Relaxed point defects in MgCd2ZnSe4 (I-4)

Each is one defect in a periodic cell, named by the atoms that it adds and removes. Nearby atoms may have rearranged, and its site needn't be the most stable one. Unless it was free, the lattice is the bulk crystal's, which may come from another functional.

K in place of one Zn atom (Cd12KMg6Se24Zn5, charge -1), loosely relaxed in r2SCAN+rVV10:
48
Lattice="2.973 -8.9191 -5.9215 2.973 8.9191 -5.9215 8.9191 -2.973 5.9215" pbc="T T T"
Cd 6.074 -2.991 -8.86
Cd 5.904 2.987 -8.825
Se 4.299 -1.534 -7.613
Se 10.313 -1.409 -7.422
Se 7.575 1.466 -7.443
Se 4.315 4.516 -7.38
Se 7.482 -4.306 -7.16
Cd 5.934 -0.11 -6.111
Mg 3 -8.903 -5.881
Mg 2.982 -2.91 -5.927
Cd 5.94 -5.863 -5.805
Mg 8.941 -2.837 -5.812
Se 3.956 1.063 -4.939
Se 7.618 4.53 -4.581
Se 10.501 -4.313 -4.458
Se 7.412 -7.56 -4.389
Se 13.341 -1.577 -4.403
Se 7.323 -1.507 -4.392
Se 10.412 1.608 -4.431
Se 4.555 7.57 -4.406
Se 4.42 -4.289 -4.332
K 5.66 2.724 -3.222
Zn 5.975 -8.903 -2.954
Cd 8.996 -5.933 -3.035
Zn 11.881 -2.956 -2.99
Zn 5.925 -2.924 -2.972
Cd 8.805 0.106 -2.961
Cd 2.827 -0.084 -2.929
Zn 11.841 2.91 -2.946
Cd 8.968 5.943 -2.894
Se 10.388 -1.544 -1.71
Se 7.383 -4.379 -1.635
Se 10.565 -7.454 -1.525
Se 4.622 -1.428 -1.539
Se 10.581 4.409 -1.465
Se 1.409 1.561 -1.428
Se 7.483 1.45 -1.225
Mg 11.727 -0.056 -0.164
Mg 6.037 -5.868 -0.089
Cd 8.945 -8.871 -0.006
Cd 8.939 -2.958 -0.019
Cd 3.042 -2.915 -0.043
Mg 6.035 -0.058 0.114
Cd 9.072 2.95 0.125
Se 10.248 -4.674 1.511
Se 7.579 -1.396 1.625
Se 10.508 1.31 1.587
Zn 9.005 0.018 3.005

K in place of one Zn atom (Cd12KMg6Se24Zn5, charge +1, atomic moments summing to 1.4 μB), relaxed in r2SCAN+rVV10:
48
Lattice="2.973 -8.9191 -5.9215 2.973 8.9191 -5.9215 8.9191 -2.973 5.9215" pbc="T T T"
Zn 8.888 -0.05 -8.867
Cd 5.927 -2.897 -8.812
Cd 5.884 2.913 -8.838
Se 10.255 -1.513 -7.451
Se 4.24 4.458 -7.466
Se 4.25 -1.426 -7.425
Se 7.51 1.379 -7.438
Se 7.211 -4.262 -7.023
Cd 5.828 0.026 -5.904
Cd 11.858 -0.029 -5.939
Cd 5.795 -6.059 -5.786
Mg 8.895 -2.879 -5.778
Se 7.884 4.877 -4.981
Se 10.483 -4.362 -4.47
Se 7.358 -7.632 -4.378
Se 13.31 -1.627 -4.43
Se 7.296 -1.53 -4.36
Se 4.483 1.638 -4.394
Se 10.384 1.582 -4.436
Se 4.475 7.533 -4.405
Se 4.394 -4.358 -4.334
Cd 8.992 -6.013 -3.077
Cd 2.913 0.04 -3.092
Zn 5.916 -3.004 -2.994
Zn 11.885 -3.003 -3.02
Cd 8.936 -0.049 -2.953
Zn 11.835 2.933 -3.007
K 6.403 3.467 -2.822
Se 7.401 -4.432 -1.689
Se 10.539 -1.599 -1.56
Se 4.534 -1.504 -1.635
Se 10.51 -7.517 -1.529
Se 1.344 1.464 -1.505
Se 10.49 4.36 -1.534
Se 7.531 1.216 -1.178
Mg 6.054 -5.995 -0.201
Cd 2.818 -2.902 -0.163
Cd 8.904 -3.017 -0.058
Mg 11.845 -5.982 -0.002
Mg 11.86 -0.086 -0.005
Mg 11.845 5.905 -0.01
Mg 5.864 -0.174 0.08
Cd 9.037 2.901 0.104
Se 10.296 -4.624 1.5
Se 7.626 -1.333 1.526
Se 10.486 1.34 1.612
Cd 6.097 -2.847 2.997
Zn 8.998 0.029 3.013

K in place of one Zn atom (Cd12KMg6Se24Zn5, charge +3), loosely relaxed in r2SCAN+rVV10:
48
Lattice="2.973 -8.9191 -5.9215 2.973 8.9191 -5.9215 8.9191 -2.973 5.9215" pbc="T T T"
Cd 5.657 -2.76 -9.135
Cd 5.919 2.856 -8.892
Zn 8.875 -0.334 -8.738
Se 10.327 -1.824 -7.478
Se 7.457 1.193 -7.496
Se 4.384 4.459 -7.458
Se 4.404 -1.568 -7.246
Se 7.772 -5.063 -6.919
Mg 9.079 2.463 -6.141
Cd 11.913 -0.339 -5.91
Mg 2.992 8.731 -5.93
Mg 8.966 -3.141 -5.756
Cd 5.795 0.127 -5.77
Cd 5.72 -6.174 -5.641
Se 7.343 -1.645 -4.5
Se 4.648 7.298 -4.491
Se 10.549 1.434 -4.421
Se 4.438 1.761 -4.372
Se 4.45 -4.346 -4.288
Se 13.385 -1.841 -4.34
Se 7.232 -7.706 -4.133
Se 10.383 -4.3 -4.019
K 5.992 4.327 -3.729
Cd 9.213 -0.428 -3.254
Cd 2.805 0.189 -3.162
Cd 9.084 -6.294 -3.042
Zn 5.857 -2.839 -3.018
Zn 11.876 2.892 -2.924
Zn 12.035 -3.057 -2.722
Se 4.659 -1.139 -1.795
Se 1.269 1.482 -1.464
Se 10.439 4.272 -1.51
Se 10.616 -1.545 -1.441
Se 10.491 -7.602 -1.33
Se 7.062 -4.158 -1.263
Se 6.601 2.274 -1.338
Cd 3.073 -2.718 -0.608
Mg 11.873 0.077 0.033
Mg 5.793 0.192 0.042
Mg 11.813 -5.994 0.118
Cd 8.984 -2.824 0.122
Cd 8.676 3.114 0.118
Se 5.402 -4.095 0.475
Se 7.549 -1.067 1.433
Se 10.23 1.418 1.469
Se 10.243 -4.599 1.551
Cd 6.357 -2.849 2.881
Zn 8.957 0.081 3.078

K in place of one Zn atom (Cd12KMg6Se24Zn5, atomic moments summing to 0.7 μB), relaxed in r2SCAN+rVV10:
48
Lattice="2.973 -8.9191 -5.9215 2.973 8.9191 -5.9215 8.9191 -2.973 5.9215" pbc="T T T"
Mg 5.954 0.023 -11.78
Cd 6.107 -3.027 -8.809
Cd 5.925 2.996 -8.825
Se 4.308 -1.566 -7.565
Se 10.284 -1.404 -7.39
Se 7.552 1.48 -7.392
Se 4.345 4.556 -7.389
Se 7.591 -4.473 -7.292
Cd 5.944 -0.141 -6.102
Cd 5.956 -5.864 -5.855
Mg 8.908 -2.919 -5.868
Se 3.902 1.087 -4.972
Se 7.737 4.705 -4.684
Se 7.373 -7.554 -4.377
Se 4.443 -4.305 -4.355
Se 10.491 -4.295 -4.432
Se 7.343 -1.553 -4.394
Se 13.341 -1.562 -4.379
Se 10.385 1.589 -4.373
Se 4.525 7.592 -4.357
K 5.919 2.674 -3.463
Cd 8.999 -5.957 -3.047
Zn 11.934 -2.982 -2.989
Zn 5.91 -2.941 -2.97
Zn 5.958 -8.885 -2.914
Cd 2.743 -0.089 -2.931
Cd 8.866 -0.007 -2.916
Zn 11.82 2.928 -2.926
Se 7.387 -4.389 -1.658
Se 10.508 -1.597 -1.571
Se 4.596 -1.396 -1.598
Se 10.525 -7.477 -1.515
Se 10.563 4.426 -1.455
Se 1.377 1.563 -1.432
Se 7.501 1.392 -1.248
Mg 6.071 -5.877 -0.087
Mg 11.723 0.106 -0.122
Cd 8.917 -8.875 0.028
Mg 11.869 -5.934 0.001
Cd 8.866 -2.98 0
Cd 2.996 -2.82 -0.046
Mg 5.961 -0.039 0.102
Cd 9.023 2.978 0.108
Se 10.219 -4.686 1.492
Se 7.556 -1.351 1.591
Se 10.451 1.371 1.626
Zn 8.971 0.017 3.011
Cd 6.017 -2.899 3.084

K in place of one Zn atom (Cd12KMg6Se24Zn5, charge +2, atomic moments summing to 0.7 μB), relaxed in r2SCAN+rVV10:
48
Lattice="2.973 -8.9191 -5.9215 2.973 8.9191 -5.9215 8.9191 -2.973 5.9215" pbc="T T T"
Cd 5.508 -2.573 -9.245
Cd 5.937 2.926 -8.871
Zn 8.877 -0.261 -8.722
Se 7.501 1.289 -7.472
Se 10.307 -1.74 -7.419
Se 4.4 4.5 -7.409
Se 4.354 -1.489 -7.259
Se 7.879 -5.148 -6.734
Mg 9.041 2.668 -6.077
Cd 11.923 -0.21 -5.93
Cd 5.885 0.093 -5.808
Mg 9.07 -3.153 -5.716
Cd 5.756 -6.309 -5.596
Se 7.358 -1.704 -4.523
Se 4.596 7.432 -4.495
Se 4.494 -4.381 -4.364
Se 10.528 1.509 -4.407
Se 4.439 1.666 -4.426
Se 13.378 -1.738 -4.344
Se 7.343 -7.776 -4.132
Se 10.542 -4.365 -4.092
K 5.494 4.405 -3.657
Cd 9.187 -0.386 -3.318
Cd 2.861 0.1 -3.138
Zn 5.931 -2.972 -2.997
Cd 8.902 -6.041 -2.918
Zn 11.897 2.924 -2.895
Zn 11.99 -2.964 -2.751
Se 4.734 -1.234 -1.784
Se 7.274 -4.379 -1.515
Se 10.504 -1.546 -1.457
Se 1.311 1.497 -1.514
Se 10.46 4.31 -1.49
Se 10.483 -7.549 -1.439
Se 6.657 2.212 -1.385
Cd 3.151 -2.74 -0.457
Mg 11.887 -0.005 -0.03
Mg 5.9 0.13 0.039
Mg 11.887 5.861 -0.042
Mg 11.83 -6.031 0.07
Cd 8.894 -2.989 0.051
Cd 8.742 2.992 0.057
Se 5.121 -4.133 0.802
Se 7.583 -1.19 1.444
Se 10.284 -4.639 1.537
Se 10.32 1.374 1.468
Cd 6.214 -2.892 2.903
Zn 8.94 0.071 3.025
